Relaxed structures: amorphous Zn80Al15In5 oxide

A learned potential made each cell by melting and quenching, and DFT then relaxed it at 0 K.

A cell of the glass, with its volume free (Al7In3O53Zn38), relaxed in r2SCAN+rVV10:
101
Lattice="10.7336 0 0 0 10.7336 0 0 0 10.7336" pbc="T T T"
O 1.453 1.828 0.167
Zn 3.594 6.619 0.421
Al 8.287 0.024 0.471
O 6.593 0.426 0.457
Zn 8.301 4.53 0.963
Al 10.182 8.332 1.14
O 3.417 0.161 1.215
Zn 5.761 5.073 1.225
O 0.518 9.733 1.161
O 9.407 1.132 1.273
O 10.117 4.065 1.301
O 6.716 3.374 1.393
Zn 2.363 9.27 1.534
O 8.679 9.268 1.467
Zn 7.083 8.077 1.574
O 3.325 3.417 1.684
Zn 5.23 0.041 1.769
Zn 2.34 1.769 2.001
O 7.287 6.149 1.977
O 4.187 5.954 2.164
O 10.692 7.25 2.359
Zn 9.904 2.596 2.578
Zn 9.993 10.558 2.577
Zn 10.571 5.363 2.658
O 5.801 8.986 2.717
Al 3.258 4.626 2.921
Zn 6.84 2.497 3.172
Zn 4.525 7.544 3.301
O 2.816 8.471 3.304
O 5.759 0.867 3.537
O 0.986 2.395 3.453
O 1.708 5.305 3.464
Zn 1.353 7.312 3.725
O 8.604 2.09 3.877
In 7.314 5.793 4.024
O 2.874 0.626 4.097
O 9.28 4.861 4.06
Al 6.321 9.989 4.148
O 10.719 10.546 4.281
O 3.679 3.732 4.421
O 8.017 9.879 4.466
Al 1.227 1.017 4.555
O 6.555 3.908 4.629
Zn 4.323 1.84 4.685
O 5.26 6.479 4.689
Zn 1.727 3.745 4.853
Zn 3.259 9.627 4.9
Zn 9.038 0.625 5.167
O 0.077 7.258 5.178
Zn 9.3 8.585 5.158
Zn 8.301 3.352 5.447
O 5.216 9.454 5.449
O 7.908 7.198 5.451
Zn 10.303 5.448 5.632
Zn 4.986 4.694 5.69
O 1.155 1.538 6.222
Zn 5.519 7.602 6.261
O 4.938 1.69 6.471
O 0.927 4.327 6.472
O 2.34 9.256 6.541
O 8.918 1.845 6.632
Zn 0.778 7.998 6.768
O 10.156 9.474 6.821
O 8.851 4.782 6.865
Al 7.925 6.273 6.946
O 6.3 5.732 7.073
Zn 5.33 10.702 7.084
Zn 10.686 2.702 7.222
Zn 0.985 10.645 7.208
O 3.969 4.508 7.442
Zn 2.148 5.038 7.838
Zn 5.043 2.888 7.937
O 7.033 10.167 7.868
O 1.649 6.982 8.127
O 8.512 7.387 8.133
O 4.815 7.728 8.104
Zn 8.794 9.328 8.129
Zn 8.007 1.152 8.226
Zn 5.095 5.806 8.534
In 2.965 8.677 8.542
Zn 8.441 3.903 8.653
O 6.902 2.668 8.784
O 4.401 10.242 8.885
O 10.044 2.859 9.001
O 1.539 10.383 9.052
Zn 5.993 9.074 9.181
O 9.075 10.655 9.612
O 4.333 2.443 9.756
Al 8.329 6.962 9.809
In 3.101 0.793 9.93
O 1.72 4.843 9.865
Zn 0.951 6.674 9.931
O 8.008 5.268 9.957
O 4.731 5.351 10.335
Zn 0.149 0.415 10.38
Zn 0.394 3.448 10.45
O 9.952 7.373 10.434
O 7.002 7.984 10.379
Zn 3.307 3.888 10.539
Zn 6.184 2.265 10.562
O 2.488 7.983 10.667

A cell of the glass, with its volume free (Al8In2O54Zn39), relaxed in r2SCAN+rVV10:
103
Lattice="10.6955 0 0 0 10.6955 0 0 0 10.6955" pbc="T T T"
Zn 0.137 5.211 0.149
O 7.474 2.852 0.177
O 9.478 0.481 0.573
O 10.286 3.387 0.591
O 5.573 4.919 0.64
Zn 9.672 9.179 0.561
O 4.51 1.711 0.815
O 3.639 6.806 0.783
O 1.111 9.163 0.752
O 4.276 9.41 0.929
Zn 5.69 0.038 1.118
O 2.942 4.026 1.183
Zn 5.835 3.083 1.296
Al 8.67 3.528 1.289
O 1.521 1.51 1.4
Zn 1.915 7.594 1.601
Al 3.082 2.345 1.677
O 8.312 5.207 1.735
O 0.739 6.089 1.789
Al 4.657 5.805 1.865
O 8.86 8.19 1.994
Zn 1.076 10.445 2.24
Zn 8.663 0.63 2.392
Zn 0.206 2.662 2.487
Zn 9.732 6.583 2.633
O 6.91 10.603 2.562
O 8.9 2.568 2.746
O 5.899 6.783 2.716
Zn 1.968 4.927 2.8
Zn 3.962 9.212 2.772
Zn 7.076 8.454 2.887
O 6.222 3.45 3.176
Zn 7.025 5.287 3.28
O 10.219 0.061 3.428
O 3.493 2.157 3.416
O 3.836 5.295 3.373
O 2.749 7.768 3.466
O 2.472 10.316 3.719
O 1.09 3.594 3.835
O 5.357 9.074 4.084
Zn 4.544 3.657 4.185
Zn 5.885 0.217 4.282
Zn 4.348 6.927 4.432
Zn 7.812 2.957 4.474
O 10.14 6.031 4.476
Zn 9.516 9.268 4.615
Al 2.886 1.074 4.677
O 7.885 8.271 4.749
Al 2.174 8.857 4.78
Zn 10.481 1.122 5.057
Zn 10.499 4.248 5.113
O 7.492 4.949 5.158
O 0.522 8.655 5.185
O 6.867 1.46 5.352
Zn 8.526 6.58 5.449
O 9.465 2.673 5.54
O 4.272 0.683 5.692
O 1.553 1.202 5.794
Zn 6.235 8.468 5.822
O 4.785 3.875 6.126
O 5.224 6.842 6.146
Zn 0.468 6.975 6.083
O 3.186 8.647 6.166
O 9.316 10.556 6.229
Zn 5.412 2.013 6.482
Zn 6.214 5.278 6.636
O 1.946 5.978 6.719
Zn 7.56 0.406 6.851
O 9.441 7.006 7.14
O 6.212 9.72 7.308
Zn 4.112 9.917 7.262
O 10.478 4.263 7.407
Zn 3.503 7.043 7.449
Zn 9.695 2.486 7.486
Zn 1.973 1.494 7.661
Al 4.068 3.889 7.763
O 2.42 3.355 7.864
Al 1.395 4.803 7.893
In 10.259 10.077 7.944
Zn 8.998 5.309 8.025
O 8.076 1.733 8.258
O 5.121 2.565 8.39
O 7.143 4.978 8.395
O 0.84 8.633 8.521
O 0.218 1.293 8.621
O 4.157 5.398 8.583
O 3.099 0.269 8.679
Zn 6.902 3.158 8.966
Zn 10.067 7.511 8.995
O 3.771 8.335 9.007
Zn 6.905 9.142 9.075
O 8.879 9.211 9.351
O 1.409 5.49 9.492
Zn 4.583 1.082 9.587
Zn 2.214 9.38 9.648
O 9.248 6.052 9.929
O 6.293 0.131 9.976
Zn 8.051 0.939 10.076
Zn 3.188 5.155 10.264
O 6.267 7.732 10.264
Zn 0.239 1.65 10.533
Al 4.555 8.037 10.527
In 7.243 5.944 10.557

A cell of the glass, with its volume free (Al7In3O54Zn39), relaxed in r2SCAN+rVV10:
103
Lattice="10.7823 0 0 0 10.7823 0 0 0 10.7823" pbc="T T T"
O 6.657 4.475 0.017
O 5.585 1.583 0.112
Zn 3.539 5.915 0.36
O 7.287 7.239 0.498
Zn 3.345 8.833 0.534
O 1.433 5.874 0.551
O 8.79 1.747 0.749
Zn 7.138 2.774 0.682
O 0.874 3.346 0.99
Zn 6.68 9.086 0.955
Al 6.56 5.777 1.146
Zn 0.391 7.459 1.054
O 4.831 9.895 1.312
O 1.203 0.485 1.513
O 8.583 9.817 1.568
O 3.693 2.588 1.804
O 4.878 5.838 1.811
Zn 5.05 1.143 2.017
O 1.976 8.267 1.965
Zn 1.842 2.148 2.249
Zn 0.602 4.992 2.216
Zn 8.303 0.86 2.42
O 6.667 2.347 2.54
O 9.986 6.661 2.465
Zn 8.869 8.234 2.608
Zn 3.93 4.299 2.681
O 7.227 5.296 2.742
Zn 1.527 9.94 2.776
O 6.686 8.372 2.975
Zn 4.826 9.35 3.168
O 2.343 5.187 3.322
Al 6.705 3.773 3.548
Zn 5.697 6.671 3.495
Zn 2.387 7.114 3.574
O 10.58 4.126 3.764
O 4.869 0.436 3.931
Zn 9.113 5.447 3.963
O 7.811 0.325 4.143
O 4.117 7.871 4.144
O 2.255 2.25 4.266
O 5.093 3.99 4.323
O 10.515 1.073 4.484
O 8.032 3.745 4.648
O 9.345 8.68 4.606
O 1.909 10.17 4.596
Zn 1.511 4.087 4.714
Zn 4.179 2.226 4.82
Zn 9.665 2.723 4.762
Zn 7.46 8.454 4.812
Al 6.306 0.346 4.97
Al 1.361 0.969 5.11
Zn 9.316 10.545 5.21
O 6.463 6.817 5.324
O 1.454 7.237 5.309
Zn 10.381 7.608 5.826
O 6.124 1.772 5.93
O 6.289 9.625 5.943
O 9.421 5.938 6.008
In 4.889 7.986 6.119
Zn 1.986 8.974 6.077
Zn 7.457 3.085 6.387
Zn 4.817 4.57 6.368
O 1.332 4.243 6.615
Zn 2.051 6.037 6.718
O 3.776 2.926 6.775
O 9.368 2.856 6.839
Zn 7.608 6.161 6.777
O 1.409 0.983 6.864
O 4.007 6.219 6.928
O 8.882 10.668 7.124
O 6.548 4.561 7.259
O 3.459 8.899 7.34
O 0.383 8.807 7.396
Zn 5.005 1.736 7.507
In 10.269 4.607 7.559
Zn 0.037 10.687 7.673
Zn 2.033 2.637 7.824
Zn 7.323 9.63 7.765
O 7.489 7.736 7.937
Zn 8.946 1.537 8.172
O 5.287 0.129 8.414
O 1.599 6.63 8.562
Zn 3.57 7.152 8.611
Zn 3.399 10.401 8.59
O 7.251 2.123 8.863
O 8.862 5.276 8.932
Zn 7.188 4.184 9.023
Al 0.897 8.18 8.986
O 0.514 3.552 9.166
O 2.774 1.382 9.357
O 10.392 0.677 9.5
Al 6.4 0.736 9.626
In 8.496 7.196 9.632
O 2.031 9.363 9.776
O 7.409 10.095 9.848
O 3.222 4.275 10.09
O 10.318 8.118 10.153
O 4.24 7.472 10.3
Zn 1.446 0.392 10.417
Al 1.496 4.37 10.398
Zn 3.888 2.539 10.57
Zn 10.335 2.446 10.658
Zn 9.175 10.509 10.684

A cell of the glass, with its volume free (Al8In2O55Zn40), relaxed in r2SCAN+rVV10:
105
Lattice="10.8425 0 0 0 10.8425 0 0 0 10.8425" pbc="T T T"
O 2.773 1.288 0.06
O 9.302 6.211 0.218
O 8.673 8.869 0.247
Zn 2.519 9.636 0.328
Zn 10.445 8.229 0.376
O 8.646 1.192 0.486
O 5.673 2.256 0.501
O 3.491 7.806 0.697
O 2.241 4.705 0.905
O 6.508 6.954 0.915
O 5.876 10.174 0.979
Al 5.977 5.258 1.051
Zn 0.486 3.642 1.164
O 7.468 4.358 1.426
Zn 7.285 2.381 1.478
Zn 2.164 6.741 1.541
Zn 5.254 8.389 1.462
Al 8.881 5.334 1.726
Zn 2.121 1.47 1.922
O 0.52 7.624 2.013
O 2.12 10.349 2.04
Zn 9.585 0.786 2.156
O 4.81 5.051 2.31
O 0.275 2.037 2.399
Al 3.182 4.426 2.382
O 10.299 4.604 2.51
Zn 6.429 10.704 2.763
O 8.656 6.627 2.871
Zn 0.741 9.277 2.942
O 7.767 1.388 3.118
O 2.954 2.869 3.139
O 2.568 5.817 3.275
O 4.583 8.462 3.313
Zn 10.559 6.479 3.403
Zn 3.513 10.061 3.368
O 10.063 10.336 3.509
O 4.868 0.544 3.719
Zn 4.482 6.561 3.705
O 7.201 9.193 3.777
Zn 4.673 2.496 3.98
Zn 10.396 2.943 3.985
Al 7.772 7.503 4.046
O 6.236 3.407 4.519
O 6.291 6.674 4.608
O 1.968 9.585 4.64
Al 7.516 2.241 4.667
Zn 0.55 0.121 4.862
Zn 2.044 5.858 5.105
O 8.942 3.066 5.218
O 0.321 6.601 5.191
Zn 5.616 8.559 5.159
O 8.927 7.881 5.339
In 8.378 10.025 5.336
O 0.598 1.935 5.44
Zn 2.28 2.735 5.452
Zn 6.466 4.976 5.642
O 3.484 7.162 5.576
Zn 5.065 0.503 5.742
O 7.068 0.899 5.807
O 3.982 2.067 5.901
Al 2.858 8.773 5.947
O 2.449 4.471 6.316
Zn 10.701 8.349 6.321
O 4.337 9.667 6.321
O 10.193 10.271 6.325
Zn 9.94 5.739 6.377
O 8.049 5.399 6.705
O 6.954 8.982 6.655
Zn 10.595 1.164 7.211
Zn 8.708 3.509 7.242
O 5.248 4.799 7.231
Zn 3.771 6.095 7.202
Zn 8.051 7.474 7.243
O 1.691 8.64 7.244
Zn 4.309 3.096 7.503
O 10.414 4.466 7.835
Zn 7.116 0.978 7.873
O 10.073 7.211 7.904
O 8.933 1.669 8.006
Zn 1.425 4.418 7.979
Zn 5.562 9.199 8.046
O 4.899 7.4 8.283
O 1.24 0.941 8.407
O 5.499 1.957 8.538
Zn 1.896 10.042 8.581
Zn 6.092 5.822 8.657
Zn 0.964 7.359 8.704
O 2.768 3.285 8.882
O 2.451 6.102 8.853
Zn 9.211 5.489 9.126
O 7.604 6.892 9.103
O 6.54 10.463 9.153
O 8.085 3.844 9.317
O 3.652 9.824 9.507
Al 1.762 2.039 9.666
Zn 3.699 7.694 9.67
Zn 9.321 2.347 9.85
Zn 6.322 3.244 9.776
Zn 3.317 4.72 10.105
O 1.05 8.78 10.092
In 4.856 0.645 10.277
O 0.315 2.831 10.302
O 5.25 4.934 10.293
Al 7.902 7.356 10.757
Zn 7.64 10.432 10.757

A cell of the glass, with its volume free (Al6In2O50Zn38), relaxed in r2SCAN+rVV10:
96
Lattice="10.5737 0 0 0 10.5737 0 0 0 10.5737" pbc="T T T"
Zn 4.36 0.84 0.052
O 8.348 2.211 0.055
Zn 2.688 3.892 0.215
O 6.507 5.996 0.43
O 0.432 0.175 0.483
Zn 10.232 2.018 0.544
O 9.3 5.078 0.715
Zn 8.269 6.706 0.724
O 3.27 9.948 0.732
Zn 4.369 8.383 0.819
Zn 7.174 1.037 0.948
In 9.635 9.319 1.322
Zn 1.666 7.138 1.402
O 5.264 1.444 1.758
Zn 5.099 5.625 1.775
O 6.094 8.872 1.842
O 3.589 6.994 1.892
O 3.618 4.046 1.966
Zn 1.757 10.169 1.969
O 6.375 3.925 2.131
O 8.319 0.067 2.174
O 10.536 2.876 2.247
Al 10.058 4.541 2.229
O 8.64 7.609 2.442
O 0.681 8.557 2.44
O 0.848 5.675 2.469
Al 4.948 2.986 2.568
Zn 5.503 10.478 2.881
Al 7.024 7.953 3.061
O 2.253 0.778 3.311
Zn 2.391 4.844 3.379
O 6.017 6.519 3.44
O 9.004 4.846 3.597
Zn 10.185 7.053 3.555
Zn 0.794 1.966 3.698
Zn 4.21 7.511 3.721
Zn 7.048 4.824 3.798
Zn 8.418 0.734 3.923
O 4.341 9.444 4.148
O 4.774 3.055 4.315
O 6.56 0.832 4.398
O 1.89 3.354 4.621
Al 2.898 10.406 4.624
O 3.125 6.196 4.654
O 7.229 8.611 4.678
O 9.809 1.55 4.882
Zn 9.116 3.461 5.013
Al 3.412 2.777 5.335
O 1.781 9.314 5.326
O 0.026 6.849 5.379
Zn 1.823 7.409 5.46
Zn 6.009 9.897 5.464
O 7.247 3.98 5.603
Zn 6.287 2.312 5.674
O 3.291 1.092 5.773
Zn 6.946 7.281 5.978
Zn 3.85 5.669 6.389
Zn 1.207 3.453 6.535
O 10.087 4.277 6.468
Zn 9.888 0.443 6.714
Al 9.884 6.004 6.723
O 3.233 3.845 6.803
O 5.458 6.496 6.947
O 8.251 6.497 7.04
O 8.174 1.273 7.164
Zn 1.616 9.36 7.226
O 2.747 7.524 7.333
O 5.515 9.743 7.257
O 5.401 1.957 7.38
Zn 7.152 4.879 7.44
Zn 4.079 0.539 7.485
O 0.452 1.943 7.544
Zn 4.574 8.143 7.747
O 10.342 9.425 7.669
Zn 9.201 2.722 7.916
Zn 6.745 0.738 8.25
O 0.137 6.254 8.304
Zn 4.405 3.342 8.39
O 2.528 10.558 8.463
O 8.57 4.26 8.774
O 5.935 4.343 8.929
Zn 2.021 6.592 8.913
Zn 9.97 8.035 8.894
Zn 1.71 1.818 8.974
Zn 10.29 4.757 9.55
Zn 5.134 6.022 9.504
O 3.274 5.371 9.645
O 5.099 7.975 9.628
O 3.464 2.308 9.769
O 6.185 0.202 10.003
Zn 1.796 9.654 9.982
O 0.898 3.317 10.113
O 1.142 7.858 10.21
Zn 6.705 8.907 10.196
O 8.585 8.371 10.265
In 7.375 4.04 10.562

A cell of the glass, with its volume free (Al7In3O53Zn38), relaxed in r2SCAN+rVV10:
101
Lattice="10.616 0 0 0 10.616 0 0 0 10.616" pbc="T T T"
O 3.763 1.401 0.02
Zn 10.466 4.499 0.075
O 6.713 10.472 0.07
O 5.677 5.645 0.464
O 7.14 2.527 0.634
Zn 3.033 3.094 0.632
O 9.885 0.876 0.673
Zn 5.548 1.468 0.746
Zn 6.469 8.627 0.947
O 8.735 4.886 1.04
O 4.526 9.009 1.012
Zn 8.031 0.75 1.196
O 1.214 3.698 1.25
Zn 0.583 9.945 1.275
Zn 3.557 0.017 1.771
Zn 0.369 2.081 1.874
O 2.138 6.622 1.89
Zn 8.993 6.616 1.89
O 10.292 8.384 2.034
O 1.738 0.702 2.058
Zn 7.959 3.532 2.139
Zn 3.692 7.796 2.224
O 3.896 3.84 2.284
Zn 5.3 5.266 2.296
O 7.399 7.721 2.493
O 5.099 0.986 2.602
Zn 2.205 4.781 2.635
O 7.897 0.105 3.02
O 9.5 2.664 3.082
Zn 0.712 7.18 3.182
Zn 8.798 9.015 3.155
O 6.544 4.027 3.4
O 4.65 6.693 3.53
O 3.191 9.364 3.463
O 9.844 5.856 3.605
In 4.7 2.654 3.816
Zn 6.117 0.018 3.966
Zn 2.106 0.318 4.009
Zn 9.194 1.066 4.145
Zn 10.321 4.008 4.189
Zn 6.352 7.434 4.156
O 0.249 0.097 4.443
O 1.643 4.371 4.428
Zn 3.426 8.009 4.763
O 3.199 1.669 4.905
O 1.522 7.453 4.92
O 9.157 8.431 4.993
Al 6.735 4.367 5.133
O 6.163 9.119 5.162
O 5.966 1.502 5.341
Zn 9.027 6.529 5.304
Zn 0.385 8.956 5.421
O 7.083 6.059 5.5
O 5.036 4.028 5.618
Zn 1.976 2.858 5.704
Zn 1.287 5.742 5.784
O 8.563 0.649 6.034
O 0.077 2.731 5.985
O 7.886 3.42 6.07
Zn 7.94 9.364 6.159
Zn 10.608 0.848 6.397
Al 7.306 1.796 6.492
O 4.108 7.583 6.486
Zn 4.455 5.589 6.555
O 10.144 5.57 6.601
Zn 4.63 2.302 6.713
Zn 5.195 9.131 6.926
O 0.943 9.93 6.954
O 2.564 5.326 7.213
In 9.625 3.718 7.523
O 2.921 2.605 7.6
Zn 7.188 6.107 7.604
Zn 2.72 7.297 7.748
O 8.51 7.533 7.654
O 6.91 9.558 7.885
O 6.248 1.986 7.967
O 5.441 5.696 8.229
Zn 10.085 6.582 8.322
Al 2.294 4.06 8.432
O 1.028 7.769 8.368
O 4.178 10.193 8.357
O 8.94 2.001 8.623
Al 0.762 9.538 8.678
O 8.099 4.729 8.755
Zn 2.858 1.067 8.888
O 0.615 3.974 8.916
Al 8.119 8.721 8.911
Zn 5.982 0.31 8.951
O 0.967 0.752 9.033
O 9.578 9.748 9.123
Zn 7.367 3.003 9.378
Al 9.918 0.885 9.522
O 3.47 7.122 9.646
Al 4.562 5.696 9.741
O 3.343 4.407 9.797
Zn 3.743 9.096 9.886
O 7.522 7.739 10.214
O 10.299 6.396 10.271
O 1.69 9.26 10.35
Zn 7.537 5.794 10.376
In 1.515 7.171 10.562
